Relaxed structures: Fm-3m CoSi2(110) on P213 CoSi(110)

4 cells of CoSi2(110) on 3 of CoSi(110), with [1-10] along [1-11]; the film is strained by +1.0% and +1.0% in the plane and −0.9% along its normal. The learned potential PET-MAD placed the film on the substrate, for up to three pairs of terminations. DFT then relaxed up to 6 Å on each side of the interface, with the rest of the substrate held and the rest of the film rigid, and the same atoms of each slab alone.

The strained slab of Fm-3m CoSi2(110) alone (28 Co and 56 Si atoms), relaxed in r2SCAN+rVV10:
84
Lattice="4.3759 6.1884 0 -8.7518 6.1884 0 0 0 25.6" pbc="T T F"
Co -2.78 3.197 7.231
Co -0.592 6.291 7.231
Co -7.285 6.383 7.231
Co -5.097 9.477 7.231
Si 1.451 2.526 7.324
Si -0.576 3.959 7.324
Si -2.712 5.47 7.322
Si 3.638 5.621 7.324
Si 1.612 7.054 7.324
Si -5.166 7.205 7.322
Si -0.524 8.564 7.322
Si -2.978 10.299 7.322
Co -3.939 6.337 8.988
Co -1.751 9.431 8.988
Si 0.427 0.929 9.122
Si -1.741 2.462 9.122
Si -3.935 4.013 9.051
Si 2.615 4.023 9.122
Si -6.131 5.566 9.051
Si 0.447 5.556 9.122
Si -1.747 7.108 9.051
Si -3.943 8.661 9.051
Co 0.437 3.243 9.257
Co 2.625 6.337 9.257
Co -2.884 3.271 10.944
Si -2.861 5.575 10.922
Co -7.181 6.309 10.944
Co -0.696 6.365 10.944
Si -5.016 7.099 10.922
Si -0.673 8.669 10.922
Co -4.993 9.403 10.944
Si -2.828 10.193 10.922
Si 1.62 2.406 10.997
Si -0.746 4.08 10.997
Si 3.808 5.5 10.997
Si 1.442 7.174 10.997
Si 0.426 0.93 12.802
Si -1.739 2.461 12.802
Co 0.438 3.243 12.802
Si -3.95 4.024 12.802
Si 2.614 4.024 12.802
Si -6.115 5.555 12.802
Si 0.449 5.555 12.802
Co -3.938 6.338 12.802
Co 2.626 6.338 12.802
Si -1.762 7.119 12.802
Si -3.927 8.65 12.802
Co -1.75 9.432 12.802
Si 1.544 2.458 14.639
Si -0.671 4.024 14.639
Si -2.832 5.553 14.639
Si 3.732 5.553 14.639
Si -5.047 7.118 14.639
Si 1.517 7.118 14.639
Si -0.644 8.647 14.639
Si -2.859 10.212 14.639
Co -2.848 3.24 14.664
Co -7.224 6.334 14.664
Co -0.66 6.334 14.664
Co -5.036 9.428 14.664
Si 0.429 0.926 16.513
Si -1.745 2.464 16.514
Co 0.434 3.241 16.51
Si -3.947 4.021 16.513
Si 2.617 4.021 16.513
Si -6.121 5.558 16.514
Si 0.443 5.558 16.514
Co -3.942 6.335 16.51
Co 2.622 6.336 16.51
Si -1.759 7.115 16.513
Si -3.933 8.653 16.514
Co -1.754 9.43 16.51
Si 1.603 2.421 18.269
Co -2.846 3.244 18.328
Si -0.731 4.068 18.27
Si -2.773 5.515 18.269
Si 3.791 5.515 18.269
Co -7.222 6.338 18.328
Co -0.658 6.338 18.328
Si -5.106 7.162 18.27
Si 1.457 7.162 18.27
Si -0.585 8.609 18.269
Co -5.034 9.432 18.328
Si -2.918 10.257 18.27
